Relaxed point defects in Ru2Ge3 (P-4c2)

Each is one defect in a periodic cell, named by the atoms that it adds and removes. Nearby atoms may have rearranged, and its site needn't be the most stable one. Unless it was free, the lattice is the bulk crystal's, which may come from another functional.

Ru in place of one Ge atom (Ge47Ru33, charge +4), relaxed in r2SCAN:
80
Lattice="-11.472 0 0 0 -11.472 0 -5.736 -5.736 9.2777" pbc="T T T"
Ru -8.608 -8.611 0.023
Ru -2.878 -8.565 0.023
Ru -8.591 -2.878 0.008
Ru -2.847 -2.898 0.034
Ge -4.288 -6.541 0.645
Ge -9.919 -6.616 0.739
Ge -1.548 -10.585 0.771
Ge -7.415 -4.934 0.843
Ge -1.593 -4.886 0.771
Ge -9.853 -0.877 0.83
Ge -7.426 -10.608 0.881
Ru -5.678 -2.979 0.897
Ge -4.021 -0.868 0.906
Ru -11.489 -8.6 1.165
Ru -5.739 -8.629 1.182
Ru -11.462 -2.866 1.172
Ru -5.753 -11.532 2.343
Ge -9.619 -9.607 2.335
Ge -3.823 -9.588 2.317
Ge -7.644 -7.608 2.288
Ge -1.919 -7.546 2.256
Ru -11.47 -5.734 2.323
Ru -5.736 -5.722 2.349
Ge -9.583 -3.874 2.302
Ge -3.877 -3.9 2.333
Ge -7.55 -1.902 2.324
Ru -11.471 -11.461 2.368
Ge -1.857 -1.874 2.358
Ru -8.611 -11.486 3.486
Ru -2.885 -11.472 3.516
Ru -8.6 -5.735 3.482
Ru -2.869 -5.74 3.527
Ge -10.589 -13.131 3.818
Ge -12.354 -9.793 3.817
Ge -6.587 -9.826 3.807
Ge -10.592 -7.401 3.796
Ge -4.823 -7.414 3.775
Ge -12.361 -4.102 3.832
Ge -6.6 -4.134 3.911
Ge -4.861 -12.978 4.022
Ru -8.586 -14.34 4.648
Ru -2.878 -14.335 4.641
Ru -8.594 -8.591 4.63
Ru -14.312 -8.597 4.685
Ge -7.207 -6.615 5.289
Ge -9.937 -4.849 5.329
Ge -13.067 -12.331 5.44
Ge -7.369 -12.329 5.43
Ge -13.095 -6.588 5.443
Ge -4.139 -4.88 5.433
Ge -9.809 -10.618 5.454
Ge -4.096 -10.586 5.48
Ru -11.48 -14.313 5.798
Ru -5.717 -8.608 5.776
Ru -5.742 -14.341 5.855
Ru -11.455 -8.648 5.863
Ge -9.522 -7.457 6.821
Ge -13.352 -15.37 6.939
Ge -7.636 -15.398 6.935
Ge -7.584 -9.598 6.928
Ru -11.467 -5.713 6.943
Ge -15.306 -13.369 6.967
Ge -9.573 -13.434 6.996
Ru -5.757 -11.477 6.965
Ge -13.37 -9.572 7.03
Ge -15.331 -7.598 6.97
Ru -5.749 -5.744 6.971
Ru -11.451 -11.492 7.058
Ru -14.336 -11.494 8.132
Ru -8.706 -11.399 8.078
Ru -10.624 -9.5 8.155
Ru -14.354 -5.733 8.158
Ru -8.591 -5.734 8.199
Ge -12.362 -13.255 8.394
Ge -6.612 -13.181 8.4
Ge -16.344 -15.582 8.484
Ge -16.34 -9.865 8.502
Ge -6.609 -7.373 8.494
Ge -10.593 -15.693 8.595
Ge -12.373 -7.204 8.551

Ru in place of one Ge atom (Ge47Ru33, charge -2), relaxed in r2SCAN:
80
Lattice="-11.472 0 0 0 -11.472 0 -5.736 -5.736 9.2777" pbc="T T T"
Ru -2.856 -2.861 0.019
Ru -8.59 -2.843 0.004
Ge -9.863 -6.605 0.746
Ge -4.164 -6.59 0.744
Ge -1.69 -10.6 0.834
Ge -7.358 -4.86 0.805
Ge -1.6 -4.87 0.795
Ge -4.123 -0.865 0.808
Ge -7.511 -10.469 0.938
Ge -9.763 -0.826 0.911
Ru -11.51 -8.617 1.12
Ru -5.756 -8.567 1.147
Ru -5.732 -2.856 1.125
Ru -11.466 -2.887 1.157
Ru -11.513 -11.51 2.32
Ru -5.76 -11.446 2.322
Ge -3.895 -9.576 2.327
Ru -9.486 -9.483 2.318
Ge -7.752 -7.744 2.313
Ge -1.908 -7.572 2.271
Ru -11.449 -5.757 2.314
Ru -5.714 -5.711 2.318
Ge -9.575 -3.895 2.304
Ge -3.878 -3.878 2.316
Ge -1.876 -1.868 2.315
Ge -7.579 -1.906 2.36
Ru -8.62 -11.508 3.513
Ru -2.89 -11.462 3.481
Ru -8.57 -5.753 3.49
Ru -2.858 -5.73 3.51
Ge -12.304 -9.755 3.722
Ge -10.47 -7.507 3.698
Ge -10.603 -13.165 3.795
Ge -4.873 -13.075 3.835
Ge -4.862 -7.36 3.826
Ge -12.341 -4.11 3.818
Ge -6.61 -9.852 3.881
Ge -6.592 -4.159 3.891
Ru -2.865 -14.325 4.619
Ru -14.318 -8.587 4.635
Ru -8.587 -2.879 4.644
Ru -8.526 -8.635 4.811
Ge -9.953 -10.585 5.315
Ge -13.075 -12.323 5.393
Ge -4.093 -10.591 5.444
Ge -12.994 -6.61 5.36
Ge -7.328 -6.598 5.446
Ge -9.885 -4.885 5.375
Ge -7.38 -12.345 5.466
Ge -4.087 -4.858 5.466
Ru -11.466 -14.339 5.759
Ru -5.736 -14.324 5.768
Ru -11.454 -8.6 5.76
Ru -5.697 -8.596 5.807
Ge -15.319 -13.33 6.916
Ge -9.605 -13.33 6.947
Ru -11.466 -11.462 6.932
Ge -9.589 -7.581 6.95
Ge -13.321 -15.325 6.962
Ge -7.601 -15.341 6.961
Ru -5.733 -11.465 6.957
Ge -13.316 -9.561 6.955
Ge -7.6 -9.586 6.992
Ge -15.296 -7.572 6.952
Ru -11.462 -5.722 6.957
Ru -5.73 -5.728 6.98
Ru -8.59 -11.469 8.149
Ru -14.334 -11.429 8.108
Ru -14.339 -5.716 8.156
Ru -8.606 -5.727 8.155
Ge -6.614 -13.12 8.439
Ge -10.594 -9.817 8.442
Ge -10.624 -15.611 8.532
Ge -12.336 -13.064 8.464
Ge -16.329 -9.819 8.464
Ge -12.35 -7.265 8.544
Ge -6.591 -7.342 8.514
Ge -16.324 -15.679 8.588
Ru -14.373 -14.258 9.103
Ru -8.618 -14.321 9.271

Ru in place of one Ge atom (Ge47Ru33, charge -4, atomic moments summing to 2 μB), relaxed in r2SCAN:
80
Lattice="-11.472 0 0 0 -11.472 0 -5.736 -5.736 9.2777" pbc="T T T"
Ru -2.872 -8.606 0.122
Ru -8.587 -2.826 0.149
Ru -8.609 -8.608 0.19
Ru -2.77 -2.868 0.171
Ge -4.511 -6.508 0.422
Ge -6.857 -4.767 0.411
Ge -1.31 -4.878 0.584
Ge -7.115 -10.623 0.675
Ge -1.435 -10.616 0.701
Ge -10.018 -6.586 0.68
Ge -10.024 -0.843 0.725
Ge -4.2 -0.893 0.848
Ru -11.478 -8.611 1.263
Ru -5.738 -8.595 1.266
Ru -11.437 -2.861 1.296
Ru -5.752 -2.803 1.546
Ge -3.766 -4.096 2.099
Ge -7.672 -7.403 2.219
Ge -1.978 -7.411 2.164
Ge -9.466 -4.018 2.206
Ge -9.516 -9.688 2.315
Ge -3.776 -9.647 2.293
Ge -1.938 -1.817 2.308
Ge -7.733 -1.693 2.283
Ru -11.484 -11.474 2.426
Ru -11.462 -5.728 2.387
Ru -5.726 -5.724 2.397
Ru -5.728 -11.43 2.473
Ru -2.886 -11.477 3.587
Ru -2.878 -5.732 3.62
Ru -8.644 -11.467 3.679
Ge -12.403 -9.654 3.692
Ge -10.552 -7.483 3.74
Ru -8.623 -5.732 3.653
Ge -6.696 -3.936 3.721
Ge -10.539 -13.263 3.757
Ge -4.831 -13.299 3.751
Ge -6.684 -9.677 3.783
Ge -4.835 -7.485 3.757
Ge -12.405 -3.994 3.77
Ru -14.339 -14.326 4.801
Ru -8.612 -14.346 4.823
Ru -14.374 -8.608 4.756
Ru -8.61 -8.593 4.776
Ge -4.421 -4.876 5.232
Ge -12.845 -12.332 5.253
Ge -4.362 -10.614 5.276
Ge -12.937 -6.608 5.346
Ge -7.209 -12.324 5.407
Ge -7.266 -6.602 5.432
Ge -10.065 -4.899 5.371
Ge -10.012 -10.594 5.477
Ru -11.521 -8.595 5.726
Ru -11.496 -14.377 5.917
Ru -5.743 -14.345 5.948
Ru -5.748 -8.594 5.923
Ge -13.463 -15.523 6.833
Ge -7.697 -15.457 6.929
Ge -9.522 -13.288 6.918
Ge -15.241 -13.172 6.854
Ge -13.338 -9.716 6.902
Ge -15.235 -7.503 6.917
Ge -7.733 -9.634 6.967
Ge -9.659 -7.593 7.034
Ru -11.506 -11.592 7.087
Ru -5.707 -11.471 7.077
Ru -11.512 -5.756 7.089
Ru -5.74 -5.737 7.063
Ru -8.524 -11.515 8.202
Ge -12.453 -13.392 8.312
Ru -14.312 -11.46 8.252
Ru -10.664 -9.518 8.296
Ru -8.611 -5.757 8.273
Ru -14.351 -5.723 8.277
Ge -16.261 -15.444 8.398
Ge -6.644 -13.273 8.379
Ge -16.23 -9.69 8.396
Ge -6.612 -7.495 8.433
Ge -10.553 -15.512 8.459
Ge -12.222 -7.634 8.492

Ru in place of one Ge atom (Ge47Ru33, charge +3, atomic moments summing to 1 μB), relaxed in r2SCAN:
80
Lattice="-11.472 0 0 0 -11.472 0 -5.736 -5.736 9.2777" pbc="T T T"
Ru -8.609 -8.611 0.023
Ru -2.881 -8.564 0.02
Ru -8.583 -2.877 0.01
Ru -2.815 -2.869 0.07
Ge -4.299 -6.537 0.636
Ge -9.917 -6.615 0.739
Ge -1.556 -10.58 0.768
Ge -7.408 -4.932 0.834
Ge -1.597 -4.887 0.776
Ge -9.846 -0.878 0.829
Ge -7.417 -10.607 0.874
Ru -5.667 -2.984 0.907
Ge -4.03 -0.866 0.902
Ru -11.489 -8.602 1.161
Ru -5.741 -8.63 1.175
Ru -11.451 -2.866 1.174
Ru -5.751 -11.525 2.346
Ge -9.619 -9.609 2.334
Ge -3.831 -9.59 2.319
Ge -7.64 -7.61 2.293
Ge -1.921 -7.549 2.258
Ru -11.467 -5.732 2.319
Ru -5.737 -5.723 2.345
Ge -9.575 -3.873 2.308
Ge -3.868 -3.895 2.335
Ge -7.544 -1.9 2.329
Ge -1.859 -1.87 2.35
Ru -11.472 -11.463 2.351
Ru -8.613 -11.485 3.49
Ru -2.886 -11.472 3.519
Ru -8.6 -5.738 3.487
Ru -2.869 -5.739 3.527
Ge -10.593 -13.122 3.82
Ge -12.359 -9.8 3.806
Ge -6.591 -9.835 3.822
Ge -10.597 -7.4 3.793
Ge -4.83 -7.41 3.78
Ge -12.359 -4.097 3.823
Ge -6.602 -4.135 3.908
Ge -4.863 -12.976 4.023
Ru -8.587 -14.339 4.648
Ru -2.88 -14.338 4.643
Ru -8.595 -8.592 4.634
Ru -14.326 -8.6 4.674
Ge -7.231 -6.615 5.312
Ge -9.938 -4.855 5.331
Ge -13.062 -12.34 5.426
Ge -7.388 -12.326 5.449
Ge -13.081 -6.601 5.425
Ge -4.137 -4.883 5.434
Ge -9.817 -10.614 5.459
Ge -4.084 -10.588 5.496
Ru -11.48 -14.319 5.791
Ru -11.469 -8.644 5.815
Ru -5.72 -8.607 5.784
Ru -5.744 -14.341 5.853
Ge -13.349 -15.375 6.938
Ge -7.641 -15.396 6.93
Ge -7.593 -9.582 6.944
Ge -9.552 -7.493 6.862
Ru -11.469 -5.715 6.943
Ge -15.306 -13.37 6.965
Ge -9.578 -13.419 6.987
Ru -11.474 -11.489 7.042
Ru -5.76 -11.475 6.967
Ge -13.331 -9.579 7.042
Ge -15.318 -7.603 6.963
Ru -5.749 -5.745 6.971
Ru -14.343 -11.491 8.13
Ru -8.707 -11.395 8.081
Ru -10.6 -9.517 8.16
Ru -14.352 -5.735 8.16
Ru -8.594 -5.732 8.195
Ge -12.362 -13.245 8.395
Ge -6.61 -13.183 8.401
Ge -16.342 -15.586 8.484
Ge -16.337 -9.858 8.5
Ge -6.597 -7.368 8.498
Ge -12.361 -7.222 8.539
Ge -10.592 -15.682 8.58

Ru in place of one Ge atom (Ge47Ru33, charge +1, atomic moments summing to 2.9 μB), relaxed in r2SCAN:
80
Lattice="-11.472 0 0 0 -11.472 0 -5.736 -5.736 9.2777" pbc="T T T"
Ru -8.612 -8.601 0.016
Ru -2.871 -8.571 0.002
Ru -8.573 -2.862 0.008
Ru -2.882 -2.868 0.03
Ge -4.386 -6.529 0.478
Ge -7.315 -4.88 0.747
Ge -1.578 -4.876 0.714
Ge -1.578 -10.578 0.782
Ge -9.839 -6.597 0.798
Ge -9.882 -0.88 0.789
Ge -7.404 -10.585 0.857
Ge -4.002 -0.835 0.922
Ru -11.484 -8.599 1.149
Ru -11.466 -2.877 1.136
Ru -5.739 -8.606 1.151
Ru -5.717 -2.823 1.238
Ge -1.923 -7.541 2.233
Ge -3.814 -3.954 2.243
Ru -11.471 -11.47 2.338
Ru -5.742 -11.462 2.332
Ge -9.619 -9.592 2.343
Ge -3.843 -9.575 2.313
Ge -7.621 -7.592 2.302
Ru -11.473 -5.724 2.303
Ru -5.72 -5.721 2.293
Ge -9.602 -3.856 2.33
Ge -7.648 -1.844 2.325
Ge -1.824 -1.892 2.373
Ru -8.619 -11.46 3.527
Ru -2.886 -11.478 3.484
Ru -8.61 -5.729 3.498
Ru -2.863 -5.746 3.534
Ge -4.866 -13.148 3.799
Ge -12.345 -9.81 3.797
Ge -10.598 -7.356 3.818
Ge -4.832 -7.401 3.76
Ge -6.606 -4.035 3.759
Ge -10.599 -13.032 3.916
Ge -6.608 -9.85 3.862
Ge -12.344 -4.133 3.864
Ru -8.593 -8.577 4.628
Ru -14.335 -14.339 4.652
Ru -8.608 -14.339 4.651
Ru -14.323 -8.61 4.655
Ge -7.256 -6.597 5.331
Ge -4.219 -4.871 5.344
Ge -7.338 -12.34 5.43
Ge -4.14 -10.604 5.406
Ge -13.091 -6.614 5.448
Ge -9.865 -4.87 5.424
Ge -13.13 -12.334 5.459
Ge -9.743 -10.579 5.573
Ru -11.484 -14.33 5.815
Ru -5.742 -14.34 5.785
Ru -11.46 -8.638 5.77
Ru -5.713 -8.59 5.768
Ge -13.389 -15.405 6.897
Ge -7.594 -15.378 6.947
Ge -9.587 -7.568 6.94
Ge -9.55 -13.434 6.959
Ge -15.34 -13.344 6.95
Ru -11.478 -11.512 7.015
Ru -5.733 -11.468 6.96
Ge -13.326 -9.588 6.994
Ge -7.564 -9.552 6.979
Ge -15.313 -7.599 6.956
Ru -11.47 -5.737 6.964
Ru -5.741 -5.738 6.964
Ru -8.638 -11.447 8.034
Ru -14.325 -11.482 8.125
Ru -14.337 -5.746 8.169
Ru -8.598 -5.732 8.174
Ge -12.361 -13.298 8.326
Ru -10.784 -9.54 8.267
Ge -6.611 -13.116 8.446
Ge -16.329 -15.591 8.486
Ge -16.307 -9.872 8.496
Ge -6.611 -7.357 8.489
Ge -10.597 -15.68 8.574
Ge -12.3 -7.244 8.621

Ru in place of one Ge atom (Ge47Ru33, charge -1, atomic moments summing to 0.9 μB), relaxed in r2SCAN:
80
Lattice="-11.472 0 0 0 -11.472 0 -5.736 -5.736 9.2777" pbc="T T T"
Ru -8.591 -2.851 0.005
Ru -2.855 -2.863 0.017
Ge -9.883 -6.6 0.735
Ge -4.168 -6.591 0.739
Ge -1.697 -10.602 0.848
Ge -7.346 -4.859 0.782
Ge -1.601 -4.87 0.79
Ge -4.122 -0.872 0.805
Ge -7.502 -10.485 0.938
Ge -9.762 -0.839 0.889
Ru -11.508 -8.616 1.118
Ru -5.754 -8.581 1.13
Ru -5.733 -2.864 1.127
Ru -11.465 -2.871 1.163
Ru -11.463 -11.46 2.319
Ru -5.751 -11.453 2.32
Ge -3.9 -9.575 2.331
Ru -9.469 -9.467 2.317
Ge -7.667 -7.659 2.314
Ge -1.912 -7.572 2.267
Ru -11.456 -5.749 2.315
Ru -5.732 -5.729 2.318
Ge -9.575 -3.901 2.299
Ge -3.876 -3.876 2.316
Ge -1.88 -1.872 2.315
Ge -7.578 -1.908 2.366
Ru -8.618 -11.505 3.515
Ru -2.874 -11.462 3.475
Ru -8.584 -5.75 3.508
Ru -2.867 -5.731 3.51
Ge -12.316 -9.753 3.742
Ge -10.485 -7.502 3.695
Ge -10.604 -13.172 3.782
Ge -4.873 -13.076 3.841
Ge -4.861 -7.349 3.848
Ge -12.347 -4.112 3.823
Ge -6.603 -9.872 3.892
Ge -6.594 -4.162 3.894
Ru -2.866 -14.323 4.62
Ru -14.326 -8.588 4.633
Ru -8.591 -2.881 4.647
Ru -8.529 -8.638 4.782
Ge -9.952 -10.586 5.321
Ge -13.072 -12.324 5.392
Ge -13 -6.609 5.36
Ge -9.892 -4.88 5.383
Ge -7.391 -12.346 5.475
Ge -4.085 -10.597 5.451
Ge -7.343 -6.598 5.464
Ge -4.084 -4.856 5.472
Ru -11.471 -14.335 5.757
Ru -5.736 -14.326 5.773
Ru -11.458 -8.598 5.764
Ru -5.703 -8.599 5.81
Ge -15.319 -13.334 6.919
Ge -9.607 -13.332 6.947
Ru -11.468 -11.461 6.933
Ge -15.298 -7.574 6.95
Ge -9.592 -7.581 6.946
Ge -13.322 -15.328 6.964
Ge -7.604 -15.343 6.962
Ru -5.735 -11.467 6.958
Ge -13.317 -9.562 6.959
Ge -7.603 -9.583 6.99
Ru -11.466 -5.727 6.957
Ru -5.729 -5.73 6.979
Ru -8.593 -11.469 8.143
Ru -14.337 -11.436 8.105
Ru -14.337 -5.72 8.151
Ru -8.602 -5.732 8.157
Ge -12.337 -13.081 8.445
Ge -6.616 -13.13 8.432
Ge -10.593 -9.813 8.437
Ge -10.619 -15.619 8.524
Ge -16.334 -9.812 8.458
Ge -12.349 -7.269 8.547
Ge -6.593 -7.339 8.516
Ge -16.325 -15.679 8.582
Ru -14.377 -14.262 9.132
Ru -8.62 -14.325 9.268

Ru in place of one Ge atom (Ge47Ru33, charge -3, atomic moments summing to 1 μB), relaxed in r2SCAN:
80
Lattice="-11.472 0 0 0 -11.472 0 -5.736 -5.736 9.2777" pbc="T T T"
Ru -2.881 -8.595 0.092
Ru -2.793 -2.862 0.129
Ru -8.598 -2.832 0.139
Ru -8.611 -8.599 0.16
Ge -4.511 -6.522 0.393
Ge -6.948 -4.759 0.463
Ge -1.319 -4.891 0.552
Ge -7.189 -10.614 0.735
Ge -1.482 -10.605 0.728
Ge -10.005 -6.58 0.684
Ge -9.995 -0.849 0.751
Ge -4.174 -0.876 0.86
Ru -11.482 -8.61 1.238
Ru -5.74 -8.597 1.245
Ru -11.452 -2.87 1.27
Ru -5.745 -2.783 1.549
Ge -3.774 -4.116 2.052
Ge -7.673 -7.432 2.23
Ge -1.973 -7.44 2.17
Ge -9.494 -3.989 2.236
Ge -9.538 -9.67 2.323
Ge -3.792 -9.633 2.301
Ge -1.933 -1.834 2.311
Ge -7.741 -1.734 2.314
Ru -11.487 -11.474 2.405
Ru -11.472 -5.732 2.373
Ru -5.729 -5.723 2.355
Ru -5.735 -11.432 2.456
Ru -2.885 -11.478 3.575
Ru -8.624 -5.732 3.638
Ru -2.875 -5.736 3.593
Ge -4.822 -13.289 3.749
Ru -8.638 -11.462 3.66
Ge -12.388 -9.697 3.719
Ge -10.554 -7.479 3.745
Ge -4.833 -7.468 3.749
Ge -6.674 -3.958 3.729
Ge -10.558 -13.202 3.807
Ge -6.659 -9.698 3.802
Ge -12.4 -3.989 3.754
Ru -14.36 -8.606 4.734
Ru -14.333 -14.327 4.797
Ru -8.611 -14.345 4.79
Ru -8.601 -8.589 4.752
Ge -4.381 -4.87 5.242
Ge -12.914 -12.33 5.314
Ge -4.295 -10.616 5.328
Ge -12.913 -6.625 5.31
Ge -7.201 -12.327 5.386
Ge -7.275 -6.6 5.427
Ge -10.039 -4.896 5.375
Ge -9.873 -10.599 5.573
Ru -11.497 -8.65 5.753
Ru -11.491 -14.366 5.899
Ru -5.745 -14.345 5.924
Ru -5.732 -8.591 5.89
Ge -13.443 -15.532 6.83
Ge -7.682 -15.455 6.919
Ge -9.52 -13.346 6.931
Ge -15.253 -13.233 6.898
Ge -15.239 -7.493 6.899
Ge -13.334 -9.669 6.951
Ge -7.674 -9.593 6.979
Ge -9.649 -7.617 7.043
Ru -5.736 -5.736 7.039
Ru -11.498 -11.55 7.083
Ru -5.718 -11.466 7.065
Ru -11.503 -5.771 7.058
Ru -8.56 -11.493 8.138
Ru -14.324 -11.46 8.22
Ge -12.438 -13.375 8.301
Ru -8.612 -5.753 8.255
Ru -14.346 -5.73 8.272
Ge -16.273 -15.479 8.422
Ge -6.643 -13.265 8.37
Ge -16.245 -9.686 8.385
Ru -10.74 -9.517 8.358
Ge -10.577 -15.551 8.481
Ge -12.235 -7.576 8.537
Ge -6.608 -7.44 8.468

Ru in place of one Ge atom (Ge47Ru33, charge -5, atomic moments summing to 1 μB), loosely relaxed in r2SCAN:
80
Lattice="-11.472 0 0 0 -11.472 0 -5.736 -5.736 9.2777" pbc="T T T"
Ru -2.881 -8.597 0.094
Ru -2.699 -2.871 0.07
Ru -8.612 -2.825 0.148
Ru -8.613 -8.599 0.17
Ge -4.539 -6.481 0.356
Ge -6.943 -4.764 0.449
Ge -1.304 -4.894 0.549
Ge -7.18 -10.611 0.737
Ge -10.004 -6.58 0.675
Ge -1.51 -10.605 0.755
Ge -4.184 -0.963 0.844
Ge -9.991 -0.84 0.757
Ru -11.481 -8.61 1.233
Ru -5.735 -8.59 1.234
Ru -11.435 -2.861 1.269
Ru -5.825 -2.796 1.595
Ge -3.794 -4.101 1.959
Ge -7.664 -7.439 2.248
Ge -1.979 -7.443 2.174
Ge -9.492 -3.995 2.236
Ge -9.539 -9.66 2.334
Ge -3.799 -9.644 2.299
Ge -1.942 -1.848 2.295
Ge -7.777 -1.72 2.333
Ru -11.484 -11.468 2.407
Ru -5.714 -11.428 2.447
Ru -11.466 -5.73 2.366
Ru -5.735 -5.722 2.366
Ru -2.872 -11.48 3.575
Ru -8.627 -5.734 3.646
Ru -2.879 -5.713 3.569
Ge -4.833 -13.308 3.729
Ru -8.653 -11.455 3.675
Ge -12.378 -9.704 3.741
Ge -10.552 -7.47 3.744
Ge -4.834 -7.469 3.741
Ge -12.405 -3.982 3.743
Ge -6.692 -3.943 3.728
Ge -10.567 -13.201 3.816
Ge -6.648 -9.723 3.816
Ru -14.356 -8.592 4.725
Ru -8.587 -8.591 4.732
Ru -14.335 -14.32 4.798
Ru -8.624 -14.346 4.811
Ge -4.41 -4.86 5.19
Ge -12.916 -12.325 5.331
Ge -4.262 -10.615 5.341
Ge -12.901 -6.608 5.28
Ge -7.232 -12.321 5.423
Ge -10.035 -4.901 5.392
Ge -7.301 -6.605 5.454
Ge -9.906 -10.588 5.586
Ru -11.487 -8.604 5.725
Ru -11.497 -14.376 5.898
Ru -5.75 -14.337 5.931
Ru -5.719 -8.592 5.882
Ge -13.449 -15.548 6.812
Ge -7.685 -15.447 6.933
Ge -9.529 -13.339 6.939
Ge -15.251 -13.235 6.892
Ge -15.224 -7.483 6.886
Ge -13.276 -9.668 6.971
Ge -7.679 -9.581 6.97
Ru -5.724 -5.725 7.021
Ru -11.492 -11.595 7.094
Ru -5.704 -11.466 7.064
Ge -9.665 -7.655 7.102
Ru -11.51 -5.766 7.063
Ru -8.523 -11.502 8.131
Ru -14.326 -11.462 8.214
Ge -12.443 -13.403 8.297
Ru -8.609 -5.758 8.254
Ru -14.348 -5.724 8.278
Ge -16.273 -15.478 8.422
Ge -6.637 -13.269 8.368
Ge -16.238 -9.675 8.374
Ru -10.75 -9.511 8.422
Ge -10.569 -15.568 8.495
Ge -12.242 -7.587 8.548
Ge -6.56 -7.418 8.462

Ge in place of one Ru atom (Ge49Ru31, charge +2), relaxed in r2SCAN:
80
Lattice="-11.472 0 0 0 -11.472 0 -5.736 -5.736 9.2777" pbc="T T T"
Ru -8.542 -8.595 0.049
Ru -2.869 -8.598 0.099
Ru -2.873 -2.884 0.064
Ru -8.603 -2.836 0.08
Ge -7.122 -10.61 0.621
Ge -4.414 -0.876 0.582
Ge -4.209 -6.599 0.73
Ge -1.427 -4.901 0.668
Ge -9.993 -0.82 0.682
Ge -9.879 -6.585 0.809
Ge -7.273 -4.866 0.766
Ge -2.004 -10.888 1.045
Ge -11.749 -9.085 1.111
Ru -5.723 -8.595 1.224
Ru -5.746 -2.876 1.242
Ru -11.472 -2.844 1.194
Ge -3.797 -3.99 2.219
Ge -7.682 -1.75 2.245
Ge -9.445 -9.703 2.255
Ge -7.661 -7.534 2.273
Ge -1.789 -7.47 2.272
Ge -9.554 -3.853 2.314
Ge -1.941 -1.943 2.34
Ru -5.731 -11.467 2.381
Ru -11.48 -11.432 2.36
Ge -3.842 -9.572 2.385
Ru -11.437 -5.67 2.398
Ru -5.719 -5.72 2.375
Ru -2.851 -11.493 3.513
Ru -8.595 -5.703 3.545
Ru -8.594 -11.467 3.609
Ru -2.86 -5.725 3.592
Ge -4.818 -13.243 3.711
Ge -6.637 -9.713 3.743
Ge -10.571 -13.122 3.821
Ge -4.81 -7.403 3.811
Ge -6.632 -3.982 3.754
Ge -12.357 -4.05 3.865
Ge -10.595 -7.249 3.985
Ge -12.322 -9.95 4.058
Ru -14.335 -14.317 4.727
Ru -8.587 -14.321 4.715
Ru -14.299 -8.605 4.686
Ru -8.631 -8.576 4.669
Ge -7.112 -12.318 5.263
Ge -4.266 -10.61 5.307
Ge -7.205 -6.599 5.311
Ge -4.253 -4.874 5.344
Ge -13.03 -12.348 5.428
Ge -9.945 -4.85 5.397
Ge -9.786 -10.615 5.54
Ge -13.111 -6.566 5.516
Ru -5.728 -8.612 5.816
Ru -11.463 -14.325 5.865
Ru -5.726 -14.345 5.88
Ru -11.471 -8.578 5.909
Ge -7.661 -15.48 6.879
Ge -13.382 -15.347 6.942
Ge -9.529 -13.256 6.877
Ge -15.269 -13.247 6.928
Ge -13.419 -9.652 6.921
Ge -15.32 -7.561 6.946
Ge -9.509 -7.564 6.907
Ru -5.715 -11.474 7.027
Ru -11.479 -11.449 7.004
Ge -7.604 -9.598 6.984
Ru -11.465 -5.727 7.046
Ru -5.745 -5.741 6.998
Ge -6.799 -13.248 8.17
Ru -14.322 -11.453 8.207
Ru -8.618 -11.447 8.165
Ru -8.648 -5.757 8.202
Ru -14.314 -5.728 8.17
Ge -16.225 -15.439 8.292
Ge -10.576 -15.418 8.385
Ge -12.331 -13.148 8.446
Ge -12.371 -7.529 8.354
Ge -16.295 -9.776 8.462
Ge -10.603 -9.769 8.455
Ge -6.653 -7.356 8.503

Ge in place of one Ru atom (Ge49Ru31, charge +4), relaxed in r2SCAN:
80
Lattice="-11.472 0 0 0 -11.472 0 -5.736 -5.736 9.2777" pbc="T T T"
Ge -1.755 -4.804 0.835
Ge -4.003 -0.919 0.819
Ge -7.505 -10.682 0.86
Ge -1.893 -10.55 0.919
Ge -3.822 -6.653 0.928
Ge -9.672 -6.552 0.926
Ge -9.626 -0.998 0.94
Ru -11.327 -8.574 0.975
Ru -5.914 -8.65 0.957
Ge -7.585 -4.726 0.964
Ru -11.488 -2.874 0.99
Ru -5.736 -2.876 0.985
Ru -11.466 -11.427 2.121
Ru -5.739 -5.78 2.115
Ru -5.727 -11.475 2.216
Ru -11.492 -5.737 2.204
Ge -3.969 -3.788 2.318
Ge -1.774 -1.953 2.324
Ge -4.091 -9.494 2.36
Ge -1.642 -7.722 2.392
Ge -9.785 -3.77 2.406
Ge -7.446 -1.965 2.391
Ge -9.932 -9.465 2.695
Ge -7.281 -7.749 2.7
Ru -8.623 -11.462 3.295
Ru -2.865 -11.476 3.309
Ru -8.609 -5.763 3.293
Ru -2.889 -5.744 3.31
Ge -10.619 -12.872 3.915
Ge -4.873 -12.926 3.891
Ge -12.341 -4.315 3.929
Ge -6.599 -4.326 3.901
Ge -12.357 -10.124 3.993
Ge -4.854 -7.082 3.997
Ge -6.581 -10.29 4.158
Ge -10.655 -6.9 4.185
Ru -2.871 -8.611 4.388
Ru -8.61 -2.871 4.418
Ru -2.868 -2.875 4.472
Ru -8.607 -8.608 4.577
Ge -13.209 -12.412 5.481
Ge -9.668 -10.591 5.516
Ge -3.928 -10.52 5.484
Ge -13.333 -6.701 5.514
Ge -7.546 -6.627 5.523
Ge -3.997 -4.812 5.483
Ru -5.731 -14.355 5.62
Ru -11.478 -14.331 5.631
Ge -7.593 -12.485 5.59
Ru -11.467 -8.624 5.638
Ru -5.745 -8.591 5.627
Ge -9.613 -4.733 5.593
Ru -11.471 -5.778 6.743
Ge -13.263 -15.384 6.826
Ge -15.427 -13.273 6.765
Ru -11.467 -11.458 6.831
Ru -5.753 -11.444 6.765
Ru -5.747 -5.751 6.83
Ge -13.223 -9.505 6.997
Ge -7.498 -9.493 7.001
Ge -15.491 -7.733 7.019
Ge -9.679 -7.71 6.966
Ge -7.348 -15.252 7.131
Ge -9.819 -13.424 7.091
Ru -14.32 -5.811 7.933
Ru -8.588 -11.484 7.964
Ru -14.352 -11.436 7.973
Ru -8.631 -5.727 7.963
Ge -10.666 -15.795 8.528
Ge -16.36 -10.05 8.548
Ge -10.593 -9.982 8.503
Ge -12.319 -7.23 8.481
Ge -6.614 -7.182 8.549
Ge -6.553 -12.861 8.578
Ge -16.411 -16.16 8.843
Ge -14.273 -14.245 8.943
Ge -12.189 -12.445 8.895
Ru -8.602 -14.341 9.106
Ru -14.341 -8.612 9.091
Ru -8.601 -8.598 9.121
